Relaxed structures from a DFT study of S substituting for Si at the coincidence interface of tetragonal MoSi2(110) with Ti-terminated TiN(111)

They can include metastable forms and reference structures, such as a clean host or a free molecule. Learned potentials proposed many of the starting structures, and made any amorphous part.

A periodic cell (Mo24N27SSi47Ti36), relaxed in r2SCAN with the first 30 atoms held:
135
Lattice="9.0347 0 0 4.4959 7.8367 0 1.122 0.6498 23.1592" pbc="T T T"
N 4.575 0.824 18.735
N 7.619 0.826 18.731
N 10.599 6.022 18.735
N 1.582 0.815 18.808
N 3.077 3.427 18.798
N 6.093 3.426 18.796
N 9.101 3.43 18.808
N 4.576 6.045 18.796
N 7.597 6.046 18.795
Ti 10.593 7.781 19.708
Ti 4.598 2.538 19.904
Ti 7.581 2.529 19.942
Ti 9.111 5.201 19.949
Ti 12.098 5.189 19.904
Ti 7.618 7.779 19.949
Ti 13.574 7.781 19.942
Ti 10.602 2.553 20.034
Ti 6.102 5.18 20.008
Si 3.794 1.314 22.154
Si 8.425 1.292 22.162
Si 6.063 2.586 22.18
Si 10.635 5.101 22.154
Si 12.868 6.437 22.18
Si 8.304 6.455 22.191
Mo 10.596 7.782 22.228
Mo 3.839 3.869 22.322
Mo 8.341 3.868 22.303
Mo 6.079 7.775 22.303
Si 10.629 2.568 22.502
Si 6.068 5.16 22.481
Mo 3.847 1.25 1.348
Si 6.104 2.562 1.347
Si 8.348 3.869 1.345
Mo 10.606 5.179 1.348
Si 3.833 6.483 1.347
Si 8.36 6.487 1.298
Si 6.083 7.781 1.345
Si 10.591 7.779 1.29
Mo 8.346 1.246 1.386
Si 1.609 2.577 1.414
Si 3.815 3.855 1.408
Mo 6.107 5.183 1.384
Si 2.735 0.604 3.615
Si 7.235 0.603 3.623
Si 4.961 1.894 3.614
Si 9.474 1.9 3.624
Mo 2.713 3.216 3.639
Mo 7.227 3.215 3.632
Si 4.988 4.534 3.637
Si 9.493 4.536 3.615
Si 7.213 5.824 3.635
Si 11.719 5.825 3.614
Mo 4.958 7.133 3.632
Mo 9.473 7.132 3.624
Mo 3.847 1.252 5.896
Mo 8.364 1.257 5.875
Si 6.114 2.577 5.893
Si 10.635 2.572 5.881
Si 3.837 3.868 5.884
Si 8.34 3.866 5.893
Mo 6.097 5.177 5.909
Mo 10.608 5.179 5.896
Si 8.357 6.486 5.886
Si 12.886 6.485 5.893
Si 6.076 7.774 5.893
Si 10.577 7.771 5.872
Si 7.263 0.619 8.055
Si 4.961 1.928 8.147
Si 9.465 1.895 8.091
Mo 2.72 3.221 8.133
Si 11.748 5.808 8.148
Si 2.727 0.599 8.171
Mo 7.227 3.216 8.172
Si 4.973 4.526 8.22
Si 9.484 4.532 8.171
Si 7.206 5.819 8.209
Mo 4.959 7.132 8.172
Mo 9.49 7.142 8.203
Si 10.588 2.545 10.168
Mo 8.318 1.231 10.332
S 10.606 7.789 10.296
Mo 3.874 1.234 10.359
Mo 6.08 5.166 10.44
Mo 10.605 5.21 10.359
Si 6.116 2.605 10.498
Si 3.736 3.809 10.528
Si 8.413 3.785 10.537
Si 8.284 6.443 10.494
Si 12.911 6.473 10.499
Si 6.042 7.878 10.537
Ti 10.62 2.564 12.627
Ti 4.608 2.585 12.74
Ti 9.066 5.173 12.738
Ti 12.142 5.176 12.74
Ti 7.57 7.755 12.738
Ti 10.561 7.763 12.652
Ti 7.579 2.577 12.773
Ti 13.614 7.758 12.772
Ti 6.087 5.173 12.967
N 3.083 1.687 13.865
N 6.092 1.675 13.882
N 9.107 1.688 13.871
N 4.564 4.289 13.944
N 7.61 4.291 13.939
N 10.605 4.3 13.865
N 6.082 6.932 13.939
N 9.088 6.91 13.89
N 12.092 6.916 13.883
Ti 4.593 0.819 15.048
Ti 10.602 6.041 15.048
Ti 1.575 0.815 15.098
Ti 7.596 0.813 15.061
Ti 3.078 3.429 15.088
Ti 6.086 3.413 15.133
Ti 9.099 3.425 15.097
Ti 4.562 6.045 15.133
Ti 7.602 6.049 15.134
N 4.567 2.558 16.335
N 7.616 2.558 16.337
N 10.61 2.558 16.339
N 9.105 5.154 16.336
N 12.099 5.153 16.335
N 7.574 7.797 16.336
N 10.591 7.78 16.296
N 13.616 7.798 16.337
N 6.09 5.173 16.38
Ti 6.099 1.703 17.541
Ti 9.076 6.902 17.542
Ti 12.119 6.908 17.54
Ti 3.085 1.688 17.578
Ti 9.105 1.686 17.586
Ti 4.592 4.305 17.616
Ti 7.589 4.299 17.633
Ti 10.607 4.3 17.578
Ti 6.078 6.908 17.633

A periodic cell (Mo24N27SSi47Ti36), relaxed in r2SCAN with the first 30 atoms held:
135
Lattice="9.0347 0 0 4.4959 7.8367 0 1.122 0.6498 23.1592" pbc="T T T"
N 4.575 0.824 18.735
N 7.619 0.826 18.731
N 10.599 6.022 18.735
N 1.582 0.815 18.808
N 3.077 3.427 18.798
N 6.093 3.426 18.796
N 9.101 3.43 18.808
N 4.576 6.045 18.796
N 7.597 6.046 18.795
Ti 10.593 7.781 19.708
Ti 4.598 2.538 19.904
Ti 7.581 2.529 19.942
Ti 9.111 5.201 19.949
Ti 12.098 5.189 19.904
Ti 7.618 7.779 19.949
Ti 13.574 7.781 19.942
Ti 10.602 2.553 20.034
Ti 6.102 5.18 20.008
Si 3.794 1.314 22.154
Si 8.425 1.292 22.162
Si 6.063 2.586 22.18
Si 10.635 5.101 22.154
Si 12.868 6.437 22.18
Si 8.304 6.455 22.191
Mo 10.596 7.782 22.228
Mo 3.839 3.869 22.322
Mo 8.341 3.868 22.303
Mo 6.079 7.775 22.303
Si 10.629 2.568 22.502
Si 6.068 5.16 22.481
Mo 3.843 1.247 1.347
Si 6.1 2.56 1.346
Si 8.345 3.866 1.345
Mo 10.601 5.176 1.348
Si 3.829 6.481 1.346
Si 8.356 6.484 1.297
Si 6.079 7.779 1.345
Si 10.587 7.777 1.289
Mo 8.343 1.244 1.385
Si 1.605 2.575 1.415
Si 3.811 3.853 1.408
Mo 6.103 5.18 1.384
Si 2.727 0.6 3.615
Si 7.227 0.598 3.618
Si 4.954 1.89 3.611
Si 9.465 1.895 3.628
Mo 2.705 3.212 3.641
Mo 7.22 3.21 3.631
Si 4.979 4.529 3.64
Si 9.486 4.53 3.615
Si 7.205 5.818 3.63
Si 11.712 5.82 3.611
Mo 4.95 7.129 3.631
Mo 9.466 7.127 3.622
Mo 8.348 1.247 5.875
Mo 3.832 1.258 5.895
Si 6.101 2.568 5.892
Si 10.629 2.568 5.882
Si 3.825 3.861 5.893
Si 8.326 3.857 5.891
Mo 6.082 5.168 5.908
Mo 10.605 5.161 5.895
Si 8.346 6.479 5.874
Si 12.871 6.477 5.892
Si 6.062 7.766 5.891
Si 10.572 7.768 5.871
Si 2.719 0.575 8.146
Si 7.242 0.607 8.1
Si 9.444 1.882 8.053
Si 9.46 4.535 8.146
Mo 9.455 7.121 8.135
Si 4.953 1.903 8.169
Mo 2.682 3.199 8.206
Mo 7.216 3.21 8.17
Si 4.966 4.521 8.21
Si 7.2 5.815 8.21
Si 11.723 5.813 8.169
Mo 4.948 7.125 8.17
Si 10.617 7.794 10.197
Mo 8.375 1.263 10.331
S 10.602 2.553 10.279
Mo 3.814 1.261 10.357
Mo 10.6 5.144 10.357
Mo 6.091 5.172 10.435
Si 6.13 2.5 10.511
Si 3.865 3.884 10.505
Si 8.321 3.853 10.509
Si 8.398 6.509 10.495
Si 12.827 6.537 10.512
Si 6.055 7.763 10.508
Ti 10.639 2.575 12.633
Ti 4.612 2.596 12.739
Ti 9.073 5.171 12.737
Ti 12.153 5.174 12.739
Ti 7.572 7.762 12.737
Ti 10.584 7.776 12.667
Ti 7.597 2.587 12.771
Ti 13.631 7.769 12.771
Ti 6.095 5.177 12.962
N 3.086 1.693 13.869
N 6.102 1.692 13.884
N 9.127 1.7 13.876
N 4.575 4.295 13.945
N 7.615 4.297 13.94
N 10.611 4.3 13.869
N 6.09 6.934 13.94
N 9.092 6.912 13.884
N 12.111 6.916 13.885
Ti 4.602 0.82 15.045
Ti 10.608 6.049 15.045
Ti 1.582 0.819 15.099
Ti 7.601 0.816 15.059
Ti 3.084 3.433 15.087
Ti 6.092 3.418 15.132
Ti 9.106 3.43 15.098
Ti 4.569 6.048 15.132
Ti 7.61 6.054 15.132
N 4.574 2.561 16.335
N 7.62 2.56 16.338
N 10.614 2.56 16.343
N 9.11 5.159 16.337
N 12.104 5.158 16.335
N 7.58 7.799 16.337
N 10.596 7.783 16.294
N 13.62 7.801 16.338
N 6.093 5.175 16.38
Ti 6.102 1.704 17.541
Ti 9.078 6.903 17.542
Ti 12.122 6.91 17.541
Ti 3.088 1.689 17.578
Ti 9.107 1.687 17.588
Ti 4.594 4.306 17.618
Ti 7.59 4.301 17.633
Ti 10.61 4.302 17.578
Ti 6.08 6.909 17.633

A periodic cell (Mo24N27SSi47Ti36), relaxed in r2SCAN with the first 30 atoms held:
135
Lattice="9.0347 0 0 4.4959 7.8367 0 1.122 0.6498 23.1592" pbc="T T T"
N 4.575 0.824 18.735
N 7.619 0.826 18.731
N 10.599 6.022 18.735
N 1.582 0.815 18.808
N 3.077 3.427 18.798
N 6.093 3.426 18.796
N 9.101 3.43 18.808
N 4.576 6.045 18.796
N 7.597 6.046 18.795
Ti 10.593 7.781 19.708
Ti 4.598 2.538 19.904
Ti 7.581 2.529 19.942
Ti 9.111 5.201 19.949
Ti 12.098 5.189 19.904
Ti 7.618 7.779 19.949
Ti 13.574 7.781 19.942
Ti 10.602 2.553 20.034
Ti 6.102 5.18 20.008
Si 3.794 1.314 22.154
Si 8.425 1.292 22.162
Si 6.063 2.586 22.18
Si 10.635 5.101 22.154
Si 12.868 6.437 22.18
Si 8.304 6.455 22.191
Mo 10.596 7.782 22.228
Mo 3.839 3.869 22.322
Mo 8.341 3.868 22.303
Mo 6.079 7.775 22.303
Si 10.629 2.568 22.502
Si 6.068 5.16 22.481
Mo 3.842 1.254 1.341
Si 6.098 2.566 1.347
Si 8.343 3.872 1.343
Mo 10.6 5.183 1.34
Si 3.827 6.487 1.345
Si 8.354 6.491 1.298
Si 6.078 7.786 1.343
Si 10.586 7.784 1.29
Mo 8.341 1.25 1.382
Si 1.603 2.581 1.415
Si 3.81 3.86 1.407
Mo 6.102 5.188 1.379
Si 2.725 0.613 3.613
Si 7.224 0.612 3.621
Si 4.952 1.903 3.611
Si 9.461 1.908 3.627
Mo 2.7 3.224 3.63
Mo 7.217 3.222 3.623
Si 4.976 4.541 3.635
Si 9.48 4.543 3.607
Si 7.203 5.831 3.629
Si 11.708 5.833 3.609
Mo 4.948 7.143 3.626
Mo 9.462 7.139 3.613
Mo 3.836 1.272 5.883
Mo 8.336 1.281 5.876
Si 6.1 2.589 5.891
Si 10.619 2.586 5.875
Si 3.824 3.879 5.881
Si 8.322 3.879 5.895
Mo 6.088 5.175 5.892
Mo 10.596 5.186 5.88
Si 8.341 6.497 5.873
Si 12.873 6.5 5.872
Si 6.062 7.787 5.898
Si 10.567 7.789 5.871
Si 2.707 0.617 8.148
Si 7.239 0.614 8.108
Si 9.447 1.908 8.086
Mo 2.703 3.245 8.129
Si 11.713 5.834 8.087
Mo 9.446 7.134 8.14
Mo 4.966 7.167 8.091
Si 4.951 1.927 8.156
Mo 7.206 3.247 8.212
Si 9.463 4.549 8.177
Si 4.946 4.56 8.201
Si 7.18 5.846 8.207
Si 10.566 2.578 10.167
Si 10.534 7.868 10.213
Mo 8.331 1.195 10.331
Mo 3.826 1.27 10.357
Mo 10.612 5.218 10.375
Mo 5.965 5.268 10.434
Si 6.117 2.573 10.515
Si 3.733 3.77 10.519
Si 8.397 3.804 10.54
Si 8.349 6.506 10.497
Si 6.097 7.907 10.489
S 12.795 6.538 10.713
Ti 10.642 2.556 12.64
Ti 9.085 5.163 12.73
Ti 12.155 5.186 12.735
Ti 7.573 7.751 12.748
Ti 10.549 7.786 12.697
Ti 4.611 2.591 12.752
Ti 7.608 2.561 12.783
Ti 13.624 7.724 12.754
Ti 6.115 5.155 12.956
N 3.089 1.683 13.875
N 6.1 1.687 13.892
N 9.121 1.674 13.869
N 4.579 4.287 13.944
N 7.63 4.279 13.935
N 10.616 4.3 13.868
N 6.09 6.918 13.94
N 9.086 6.902 13.895
N 12.099 6.912 13.889
Ti 1.575 0.809 15.096
Ti 4.595 0.82 15.059
Ti 7.601 0.808 15.068
Ti 3.084 3.429 15.09
Ti 6.1 3.405 15.135
Ti 9.109 3.422 15.102
Ti 4.571 6.037 15.129
Ti 7.615 6.038 15.132
Ti 10.603 6.044 15.055
N 4.573 2.559 16.338
N 7.623 2.557 16.341
N 10.616 2.553 16.339
N 9.109 5.151 16.34
N 12.104 5.153 16.337
N 7.576 7.792 16.338
N 10.594 7.779 16.302
N 13.621 7.792 16.339
N 6.093 5.17 16.379
Ti 6.102 1.7 17.542
Ti 9.08 6.901 17.543
Ti 12.123 6.906 17.541
Ti 3.085 1.688 17.581
Ti 9.106 1.686 17.587
Ti 4.594 4.302 17.618
Ti 7.59 4.298 17.633
Ti 10.609 4.299 17.579
Ti 6.081 6.907 17.633

A periodic cell (Mo24N27SSi47Ti36), relaxed in r2SCAN with the first 30 atoms held:
135
Lattice="9.0347 0 0 4.4959 7.8367 0 1.122 0.6498 23.1592" pbc="T T T"
N 4.575 0.824 18.735
N 7.619 0.826 18.731
N 10.599 6.022 18.735
N 1.582 0.815 18.808
N 3.077 3.427 18.798
N 6.093 3.426 18.796
N 9.101 3.43 18.808
N 4.576 6.045 18.796
N 7.597 6.046 18.795
Ti 10.593 7.781 19.708
Ti 4.598 2.538 19.904
Ti 7.581 2.529 19.942
Ti 9.111 5.201 19.949
Ti 12.098 5.189 19.904
Ti 7.618 7.779 19.949
Ti 13.574 7.781 19.942
Ti 10.602 2.553 20.034
Ti 6.102 5.18 20.008
Si 3.794 1.314 22.154
Si 8.425 1.292 22.162
Si 6.063 2.586 22.18
Si 10.635 5.101 22.154
Si 12.868 6.437 22.18
Si 8.304 6.455 22.191
Mo 10.596 7.782 22.228
Mo 3.839 3.869 22.322
Mo 8.341 3.868 22.303
Mo 6.079 7.775 22.303
Si 10.629 2.568 22.502
Si 6.068 5.16 22.481
Mo 3.841 1.234 1.334
Si 6.098 2.546 1.343
Si 8.345 3.853 1.345
Mo 10.6 5.162 1.335
Si 3.826 6.467 1.343
Si 8.354 6.47 1.295
Si 6.079 7.765 1.345
Si 10.587 7.764 1.292
Mo 8.34 1.23 1.376
Si 1.603 2.56 1.413
Si 3.812 3.84 1.406
Mo 6.103 5.167 1.376
Si 2.725 0.573 3.608
Si 7.226 0.571 3.615
Si 4.953 1.864 3.606
Si 9.465 1.867 3.623
Mo 2.705 3.184 3.623
Mo 7.219 3.182 3.614
Si 4.978 4.502 3.635
Si 9.482 4.503 3.611
Si 7.205 5.792 3.629
Si 11.711 5.793 3.608
Mo 4.947 7.103 3.613
Mo 9.464 7.101 3.605
Mo 3.827 1.21 5.875
Mo 8.345 1.216 5.859
Si 6.099 2.531 5.887
Si 10.618 2.526 5.872
Si 3.824 3.823 5.874
Si 8.32 3.817 5.885
Mo 6.085 5.123 5.878
Mo 10.594 5.124 5.87
Si 8.337 6.435 5.877
Si 12.869 6.436 5.895
Si 6.063 7.722 5.872
Si 10.567 7.727 5.859
Si 2.704 0.528 8.126
Si 7.234 0.555 8.084
Si 9.46 1.796 8.077
Si 4.952 1.851 8.147
Mo 2.709 3.163 8.12
Si 9.454 4.485 8.133
Si 11.723 5.773 8.143
Mo 4.91 7.047 8.083
Mo 9.444 7.066 8.122
Mo 7.211 3.155 8.153
Si 4.959 4.466 8.191
Si 7.162 5.793 8.254
Si 10.468 2.719 10.095
Si 10.601 7.748 10.178
Mo 8.355 1.207 10.311
Mo 3.84 1.196 10.359
Mo 6.057 5.003 10.441
Mo 10.597 5.169 10.365
Si 12.899 6.467 10.435
Si 6.105 2.468 10.473
Si 3.748 3.784 10.503
Si 8.328 3.803 10.531
Si 8.339 6.439 10.476
S 1.57 0.677 11.082
Ti 10.658 2.618 12.646
Ti 4.632 2.614 12.732
Ti 12.161 5.188 12.731
Ti 10.595 7.814 12.658
Ti 7.58 2.606 12.771
Ti 9.097 5.182 12.755
Ti 7.604 7.785 12.772
Ti 13.618 7.795 12.801
Ti 6.101 5.205 12.964
N 3.099 1.716 13.886
N 6.101 1.709 13.892
N 9.125 1.721 13.886
N 4.58 4.314 13.945
N 7.623 4.316 13.941
N 10.619 4.338 13.885
N 9.115 6.924 13.882
N 12.103 6.926 13.88
N 6.096 6.97 13.939
Ti 10.614 6.067 15.048
Ti 1.583 0.834 15.13
Ti 4.616 0.834 15.053
Ti 7.595 0.832 15.061
Ti 6.098 3.434 15.126
Ti 3.088 3.458 15.093
Ti 9.11 3.45 15.104
Ti 4.576 6.066 15.133
Ti 7.609 6.065 15.14
N 4.578 2.573 16.338
N 7.621 2.572 16.34
N 10.617 2.574 16.344
N 9.111 5.168 16.343
N 12.108 5.167 16.342
N 7.583 7.81 16.342
N 10.6 7.797 16.303
N 13.621 7.812 16.345
N 6.096 5.183 16.381
Ti 6.103 1.712 17.544
Ti 9.075 6.908 17.541
Ti 12.127 6.915 17.537
Ti 3.088 1.695 17.584
Ti 9.107 1.693 17.594
Ti 4.596 4.312 17.618
Ti 7.59 4.306 17.634
Ti 10.61 4.302 17.583
Ti 6.082 6.914 17.634

A periodic cell (Mo24N27SSi47Ti36), relaxed in r2SCAN with the first 30 atoms held:
135
Lattice="9.0347 0 0 4.4959 7.8367 0 1.122 0.6498 23.1592" pbc="T T T"
N 4.575 0.824 18.735
N 7.619 0.826 18.731
N 10.599 6.022 18.735
N 1.582 0.815 18.808
N 3.077 3.427 18.798
N 6.093 3.426 18.796
N 9.101 3.43 18.808
N 4.576 6.045 18.796
N 7.597 6.046 18.795
Ti 10.593 7.781 19.708
Ti 4.598 2.538 19.904
Ti 7.581 2.529 19.942
Ti 9.111 5.201 19.949
Ti 12.098 5.189 19.904
Ti 7.618 7.779 19.949
Ti 13.574 7.781 19.942
Ti 10.602 2.553 20.034
Ti 6.102 5.18 20.008
Si 3.794 1.314 22.154
Si 8.425 1.292 22.162
Si 6.063 2.586 22.18
Si 10.635 5.101 22.154
Si 12.868 6.437 22.18
Si 8.304 6.455 22.191
Mo 10.596 7.782 22.228
Mo 3.839 3.869 22.322
Mo 8.341 3.868 22.303
Mo 6.079 7.775 22.303
Si 10.629 2.568 22.502
Si 6.068 5.16 22.481
Mo 3.837 1.243 1.338
Si 6.094 2.556 1.345
Si 8.34 3.863 1.344
Mo 10.596 5.174 1.338
Si 3.823 6.478 1.345
Si 8.35 6.481 1.296
Si 6.074 7.776 1.345
Si 10.583 7.775 1.289
Mo 8.337 1.241 1.379
Si 1.599 2.571 1.414
Si 3.805 3.849 1.404
Mo 6.098 5.177 1.378
Si 2.717 0.595 3.611
Si 7.218 0.593 3.618
Si 4.943 1.884 3.611
Si 9.456 1.889 3.624
Mo 2.693 3.205 3.624
Mo 7.207 3.203 3.622
Si 4.965 4.521 3.625
Si 9.475 4.524 3.611
Si 7.195 5.812 3.625
Si 11.701 5.813 3.61
Mo 4.938 7.121 3.622
Mo 9.457 7.122 3.606
Si 8.334 6.471 5.849
Mo 8.34 1.243 5.87
Mo 3.81 1.255 5.874
Si 6.085 2.561 5.888
Si 10.609 2.557 5.874
Si 8.316 3.849 5.89
Si 3.807 3.85 5.882
Mo 10.592 5.144 5.873
Mo 6.069 5.16 5.889
Si 12.857 6.467 5.888
Si 6.05 7.761 5.89
Si 10.557 7.76 5.873
Mo 9.471 7.13 8.044
Si 7.225 0.596 8.083
Si 9.432 1.875 8.088
Mo 2.688 3.202 8.147
Si 7.17 5.797 8.118
Si 2.705 0.558 8.161
Si 4.933 1.873 8.157
Mo 7.189 3.206 8.173
Si 4.931 4.5 8.207
Si 9.438 4.532 8.162
Si 11.688 5.81 8.157
Mo 4.932 7.103 8.174
Si 10.556 2.526 10.175
Si 10.592 7.78 10.159
Mo 8.31 1.225 10.334
Mo 3.81 1.144 10.374
Mo 6 5.119 10.403
Mo 10.497 5.198 10.374
Si 6.082 2.5 10.495
Si 8.359 3.722 10.527
Si 3.697 3.786 10.516
Si 12.804 6.495 10.495
Si 5.961 7.861 10.527
S 8.23 6.412 10.821
Ti 10.629 2.57 12.649
Ti 4.613 2.596 12.724
Ti 12.154 5.174 12.725
Ti 10.641 7.809 12.674
Ti 7.587 2.578 12.78
Ti 9.108 5.18 12.793
Ti 7.598 7.789 12.792
Ti 13.619 7.765 12.78
Ti 6.121 5.192 12.93
N 3.098 1.711 13.878
N 6.1 1.703 13.892
N 9.124 1.698 13.883
N 4.593 4.306 13.923
N 7.624 4.3 13.939
N 10.633 4.301 13.878
N 6.097 6.939 13.939
N 9.12 6.928 13.892
N 12.12 6.909 13.892
Ti 1.591 0.824 15.104
Ti 4.621 0.829 15.064
Ti 7.609 0.82 15.063
Ti 3.089 3.435 15.089
Ti 6.105 3.422 15.126
Ti 9.114 3.435 15.104
Ti 4.579 6.058 15.126
Ti 7.609 6.053 15.142
Ti 10.626 6.06 15.064
N 4.58 2.569 16.338
N 7.623 2.564 16.342
N 10.62 2.564 16.342
N 9.114 5.16 16.342
N 12.115 5.159 16.338
N 7.583 7.803 16.342
N 10.605 7.788 16.307
N 13.625 7.801 16.342
N 6.099 5.178 16.378
Ti 6.102 1.704 17.541
Ti 9.077 6.903 17.545
Ti 12.121 6.91 17.541
Ti 3.089 1.692 17.581
Ti 9.109 1.688 17.591
Ti 4.598 4.309 17.613
Ti 7.592 4.301 17.636
Ti 10.613 4.302 17.581
Ti 6.082 6.91 17.636

A periodic cell (Mo24N27SSi47Ti36), relaxed in r2SCAN with the first 30 atoms held:
135
Lattice="9.0347 0 0 4.4959 7.8367 0 1.122 0.6498 23.1592" pbc="T T T"
N 4.575 0.824 18.735
N 7.619 0.826 18.731
N 10.599 6.022 18.735
N 1.582 0.815 18.808
N 3.077 3.427 18.798
N 6.093 3.426 18.796
N 9.101 3.43 18.808
N 4.576 6.045 18.796
N 7.597 6.046 18.795
Ti 10.593 7.781 19.708
Ti 4.598 2.538 19.904
Ti 7.581 2.529 19.942
Ti 9.111 5.201 19.949
Ti 12.098 5.189 19.904
Ti 7.618 7.779 19.949
Ti 13.574 7.781 19.942
Ti 10.602 2.553 20.034
Ti 6.102 5.18 20.008
Si 3.794 1.314 22.154
Si 8.425 1.292 22.162
Si 6.063 2.586 22.18
Si 10.635 5.101 22.154
Si 12.868 6.437 22.18
Si 8.304 6.455 22.191
Mo 10.596 7.782 22.228
Mo 3.839 3.869 22.322
Mo 8.341 3.868 22.303
Mo 6.079 7.775 22.303
Si 10.629 2.568 22.502
Si 6.068 5.16 22.481
Mo 3.852 1.254 1.338
Si 6.109 2.565 1.345
Si 8.356 3.872 1.343
Mo 10.612 5.182 1.338
Si 3.838 6.487 1.345
Si 8.366 6.491 1.296
Si 6.089 7.785 1.343
Si 10.597 7.783 1.289
Mo 8.351 1.25 1.381
Si 1.613 2.58 1.411
Si 3.821 3.859 1.406
Mo 6.114 5.187 1.376
Si 2.747 0.612 3.612
Si 7.246 0.61 3.619
Si 4.973 1.901 3.609
Si 9.484 1.906 3.624
Mo 2.722 3.222 3.625
Mo 7.24 3.223 3.622
Si 4.999 4.541 3.631
Si 9.505 4.543 3.612
Si 7.229 5.833 3.617
Si 11.731 5.832 3.609
Mo 4.971 7.141 3.622
Mo 9.486 7.14 3.604
Mo 3.872 1.254 5.873
Mo 8.372 1.262 5.871
Si 6.129 2.583 5.891
Si 10.65 2.581 5.881
Si 3.85 3.876 5.856
Si 8.355 3.878 5.885
Mo 6.112 5.186 5.888
Mo 10.622 5.199 5.873
Si 8.376 6.497 5.872
Si 12.897 6.496 5.891
Si 6.094 7.783 5.885
Si 10.599 7.785 5.864
Mo 2.704 3.212 8.041
Si 7.277 0.628 8.097
Si 9.484 1.906 8.076
Si 5.005 4.545 8.12
Si 2.749 0.632 8.156
Si 4.977 1.946 8.159
Mo 7.245 3.243 8.172
Si 9.523 4.535 8.156
Si 7.244 5.842 8.205
Si 11.771 5.814 8.159
Mo 4.99 7.136 8.172
Mo 9.488 7.141 8.15
Si 10.614 2.56 10.137
Si 10.651 7.815 10.201
Mo 8.387 1.27 10.335
Mo 3.879 1.353 10.373
Mo 6.171 5.22 10.405
Mo 10.711 5.155 10.373
Si 6.213 2.526 10.497
Si 8.436 3.828 10.525
Si 8.441 6.535 10.484
Si 12.89 6.598 10.498
Si 6.09 7.877 10.525
S 3.88 3.893 10.822
Ti 10.569 2.535 12.648
Ti 9.058 5.176 12.726
Ti 7.569 7.746 12.726
Ti 10.561 7.763 12.676
Ti 4.571 2.555 12.787
Ti 7.589 2.584 12.779
Ti 12.098 5.159 12.787
Ti 13.624 7.762 12.779
Ti 6.06 5.157 12.943
N 3.062 1.672 13.884
N 6.09 1.678 13.888
N 9.097 1.682 13.879
N 4.547 4.279 13.947
N 7.594 4.292 13.936
N 10.581 4.288 13.884
N 6.075 6.916 13.936
N 9.073 6.9 13.895
N 12.093 6.912 13.889
Ti 1.573 0.811 15.1
Ti 4.587 0.804 15.057
Ti 7.592 0.81 15.061
Ti 3.063 3.42 15.103
Ti 6.073 3.412 15.139
Ti 9.094 3.425 15.1
Ti 4.554 6.034 15.139
Ti 7.589 6.042 15.121
Ti 10.587 6.043 15.057
N 4.562 2.553 16.342
N 7.61 2.557 16.341
N 10.599 2.552 16.346
N 9.096 5.155 16.341
N 12.092 5.151 16.342
N 7.57 7.789 16.341
N 10.587 7.777 16.302
N 13.612 7.793 16.341
N 6.083 5.169 16.38
Ti 6.097 1.701 17.543
Ti 9.071 6.899 17.547
Ti 12.117 6.907 17.542
Ti 3.082 1.688 17.584
Ti 9.102 1.685 17.588
Ti 4.589 4.303 17.62
Ti 7.585 4.299 17.631
Ti 10.606 4.298 17.584
Ti 6.076 6.904 17.631
